Relaxed surfaces of Sc4V6C9 (P2/m)

Miller indices refer to the conventional cell with roughly a = 7.5 Å, b = 3.0 Å, c = 9.2 Å, beta = 105.8°. A slab's termination, or an adsorbate's site, needn't be the most stable one. Unless it was free, the lattice is the bulk crystal's, which may come from another functional.

A (211) slab (45 C, 20 Sc and 30 V atoms), relaxed in r2SCAN:
95
Lattice="9.6386 0 0 -0.001 9.6703 0 0 0 23.763" pbc="T T F"
Sc 9.393 9.536 7.127
C 8.489 1.945 7.432
C 0.86 7.54 7.428
Sc 2.94 8.553 7.446
Sc 3.947 2.024 7.486
Sc 0.88 3.003 7.461
C 7.533 8.576 7.487
C 5.858 2.977 7.645
C 2.927 4.02 7.567
C 6.72 5.753 7.641
C 3.891 6.64 7.631
C 4.917 9.642 7.574
V 6.688 1.085 7.743
C 9.559 4.891 7.66
V 5.802 7.641 7.735
V 7.623 3.935 7.848
V 1.938 5.755 7.829
V 8.648 6.631 7.768
V 4.832 4.879 7.86
C 6.658 1.031 9.628
C 5.704 7.685 9.631
V 4.752 0.044 9.701
Sc 1.998 1.014 9.744
C 3.921 1.992 9.745
Sc 8.694 2.009 9.724
C 1.035 3.005 9.737
C 8.628 6.675 9.652
Sc 0.999 7.71 9.725
C 2.981 8.682 9.724
Sc 7.643 8.687 9.664
V 5.712 2.966 9.824
V 2.93 3.858 9.819
C 7.687 3.945 9.77
V 0.099 4.796 9.833
C 4.804 4.839 9.773
C 1.951 5.734 9.767
V 6.703 5.746 9.816
V 3.82 6.719 9.77
C 4.742 0.044 11.791
V 4.775 4.816 11.831
C 6.713 5.736 11.813
C 3.778 6.746 11.824
Sc 5.696 7.714 11.796
C 2.04 1.02 11.939
Sc 6.725 1.062 11.868
V 3.851 2.003 11.901
V 1.043 2.95 11.932
C 5.764 2.995 11.878
C 2.909 3.883 11.882
V 7.728 3.883 11.882
C 0.054 4.771 11.885
V 1.966 5.763 11.862
Sc 8.731 6.704 11.895
V 2.908 8.718 11.882
Sc 0.121 0.052 11.967
C 8.743 2.03 11.95
C 1.076 7.722 11.972
V 8.753 2.021 13.947
V 5.719 2.97 13.93
V 2.888 3.908 13.944
V 0.105 4.8 13.939
Sc 4.819 0.056 14.038
V 1.997 1.048 13.993
C 3.866 2.032 13.996
C 1.014 2.927 13.99
C 7.769 3.821 13.993
C 4.783 4.761 14.026
C 1.897 5.774 14.018
Sc 6.763 5.757 14.039
Sc 3.819 6.752 14.019
C 2.835 8.755 14.039
C 0.114 0.081 14.132
C 6.828 1.091 14.111
C 8.798 6.735 14.135
V 1.065 7.722 14.062
Sc 7.813 8.749 14.099
V 3.879 2.011 15.934
V 0.985 2.887 15.904
V 7.833 3.831 15.915
V 0.015 0.125 16.028
V 6.808 1.135 15.995
V 8.768 6.681 16.02
C 1.927 1.127 16.132
C 8.736 2.013 16.122
C 5.897 2.875 16.103
C 9.598 4.789 16.118
C 2.89 3.746 16.196
C 0.9 7.794 16.189
C 4.957 0.226 16.335
Sc 4.938 4.764 16.302
Sc 1.87 5.742 16.277
C 6.967 5.821 16.331
Sc 2.877 8.883 16.317
C 7.922 8.861 16.276
Sc 6.062 7.9 16.636

A (10-2) slab (27 C, 12 Sc and 18 V atoms), relaxed in r2SCAN with the first 19 atoms held:
57
Lattice="3.034 0 0 0 15.3283 0 0 0 25.8816" pbc="T T F"
Sc 1.517 1.399 11.849
C 0 12.27 11.774
V 1.517 13.756 11.772
Sc 1.517 4.794 11.87
C 0 6.331 11.869
V 1.517 7.766 11.947
C 0 9.252 11.945
V 1.517 10.761 11.86
C 0 15.191 11.851
C 1.517 10.626 13.947
Sc 0 12.289 13.932
V 0 0.039 14.021
V 0 6.24 14.048
C 1.517 7.703 14.021
V 0 9.167 13.993
C 1.517 13.933 13.961
C 1.517 1.473 14.08
Sc 0 3.118 14.11
C 1.517 4.78 14.094
Sc 1.517 7.401 7.415
Sc 1.517 11.081 7.44
C 0 5.883 7.515
C 0 12.587 7.53
C 0 0.078 7.611
C 0 2.998 7.557
V 1.517 1.505 7.75
V 1.517 4.45 7.737
V 1.517 13.999 7.817
C 1.517 4.683 9.643
C 1.517 7.589 9.648
C 1.517 1.405 9.652
V 0 6.209 9.712
Sc 0 9.254 9.726
C 1.517 10.913 9.677
V 0 12.342 9.747
C 1.517 13.825 9.727
Sc 0 3.047 9.767
V 0 15.256 9.783
V 1.517 1.603 16.137
C 0 6.152 16.144
V 1.517 7.598 16.104
C 0 0.158 16.18
C 0 3.119 16.247
V 1.517 4.721 16.161
C 0 9.093 16.178
Sc 1.517 10.67 16.16
Sc 1.517 13.907 16.185
V 0 0.159 18.144
V 0 3.053 18.114
V 0 9.173 18.127
C 1.517 1.598 18.275
C 1.517 4.451 18.303
C 1.517 7.791 18.308
Sc 0 6.127 18.38
C 1.517 10.62 18.414
C 1.517 14.05 18.444
Sc 0 12.331 18.623

A (001) slab (36 C, 16 Sc and 24 V atoms), relaxed in r2SCAN with the first 42 atoms held:
76
Lattice="6.0681 0 0 0 7.4888 0 0 0 32.4805" pbc="T T F"
V 0 1.303 11.927
V 3.034 1.303 11.927
C 0 4.977 11.948
C 3.034 4.977 11.948
C 1.517 2.515 12.749
C 4.551 2.515 12.749
V 1.517 6.259 12.749
V 4.551 6.259 12.749
C 0 0.052 13.551
C 3.034 0.052 13.551
V 0 3.726 13.571
V 3.034 3.726 13.571
V 1.517 1.267 14.406
V 4.551 1.267 14.406
C 1.517 4.944 14.376
C 4.551 4.944 14.376
C 0 2.393 15.299
C 3.034 2.393 15.299
Sc 0 6.311 15.323
Sc 3.034 6.311 15.323
Sc 1.517 3.649 16.184
Sc 4.551 3.649 16.184
C 1.517 0.148 16.296
C 4.551 0.148 16.296
V 0 1.285 17.172
V 3.034 1.285 17.172
C 1.517 2.422 18.048
C 4.551 2.422 18.048
Sc 1.517 6.409 18.161
Sc 4.551 6.409 18.161
C 0 0.176 19.046
C 3.034 0.176 19.046
Sc 0 3.747 19.022
Sc 3.034 3.747 19.022
V 1.517 1.303 19.939
V 4.551 1.303 19.939
C 1.517 5.114 19.969
C 4.551 5.114 19.969
C 0 2.518 20.794
C 3.034 2.518 20.794
V 0 6.332 20.774
V 3.034 6.332 20.774
C 1.517 2.796 7.718
C 4.551 4.063 7.844
V 0.218 3.78 8.615
V 2.816 3.78 8.615
C 4.551 5.012 8.853
Sc 4.551 1.484 9.249
C 1.517 5.03 9.237
Sc 1.517 1.34 9.289
C 3.036 2.62 10.21
C 6.066 2.62 10.21
Sc 3.052 6.237 10.179
Sc 6.05 6.237 10.179
C 4.551 0.142 11.045
C 1.517 0.092 11.104
V 4.551 3.729 11.233
V 1.517 3.778 11.197
C 1.517 0.071 21.602
C 4.551 0.071 21.603
V 1.517 3.841 21.61
V 4.551 3.841 21.61
V 0 1.305 22.405
V 3.034 1.305 22.405
C 0 5.056 22.42
C 3.034 5.056 22.42
V 1.517 6.347 23.089
V 4.551 6.347 23.089
C 1.517 2.475 23.358
C 4.551 2.475 23.358
Sc 0 3.779 24.196
Sc 3.034 3.779 24.196
C 0 7.274 24.157
C 3.034 7.274 24.157
Sc 1.517 0.98 25.055
Sc 4.551 0.98 25.055

A (10-1) slab (36 C, 16 Sc and 24 V atoms), relaxed in r2SCAN with the first 30 atoms held:
76
Lattice="6.0681 0 0 0 10.176 0 0 0 28.5171" pbc="T T F"
C 1.517 4.002 11.941
C 4.551 4.002 11.941
C 0 9.407 11.884
C 3.034 9.407 11.884
Sc 1.517 8.016 12.538
Sc 4.551 8.016 12.538
V 0 2.7 12.602
V 3.034 2.7 12.602
C 1.517 1.387 13.249
C 4.551 1.387 13.249
V 0 0.074 13.896
V 3.034 0.074 13.896
Sc 1.517 4.934 13.96
Sc 4.551 4.934 13.96
C 0 3.543 14.615
C 3.034 3.543 14.615
C 1.517 8.948 14.557
C 4.551 8.948 14.557
V 1.517 2.211 15.153
V 4.551 2.211 15.153
Sc 0 7.449 15.277
Sc 3.034 7.449 15.277
C 0 0.867 15.786
C 3.034 0.867 15.786
C 1.517 5.948 15.949
C 4.551 5.948 15.949
V 0 4.625 16.504
V 3.034 4.625 16.504
V 1.517 9.713 16.504
V 4.551 9.713 16.504
Sc 1.517 8.468 7.382
Sc 4.551 8.467 7.381
C 0 7.15 8.108
C 3.034 7.15 8.108
Sc 0 0.893 8.707
Sc 3.035 0.893 8.707
V 1.517 5.96 8.921
V 4.551 5.96 8.921
C 1.517 9.666 9.31
C 4.551 9.666 9.308
C 0 4.545 9.363
C 3.034 4.545 9.363
V 0 8.349 9.974
V 3.034 8.349 9.974
V 1.517 3.325 10.165
V 4.551 3.326 10.163
C 1.517 6.992 10.56
C 4.551 6.992 10.56
C 0 1.902 10.656
C 3.034 1.902 10.656
V 1.517 0.588 11.321
V 4.551 0.59 11.327
Sc 0 5.563 11.355
Sc 3.034 5.563 11.355
C 1.517 3.299 17.125
C 4.551 3.324 17.187
C 3.039 8.379 17.2
C 6.064 8.379 17.2
V 4.551 6.944 17.715
V 1.517 6.997 17.706
Sc 3.036 1.773 17.771
Sc 6.066 1.773 17.771
C 3.041 5.679 18.407
C 6.061 5.679 18.407
C 1.517 0.289 18.494
C 4.551 0.273 18.509
V 0.012 9.192 18.91
V 3.022 9.192 18.91
Sc 1.517 4.296 19.121
Sc 4.551 4.354 19.136
C 1.517 7.996 19.661
C 4.551 7.943 19.927
V 0.216 6.666 20.141
V 2.818 6.666 20.141
C 1.517 5.56 20.89
C 4.551 6.981 20.928
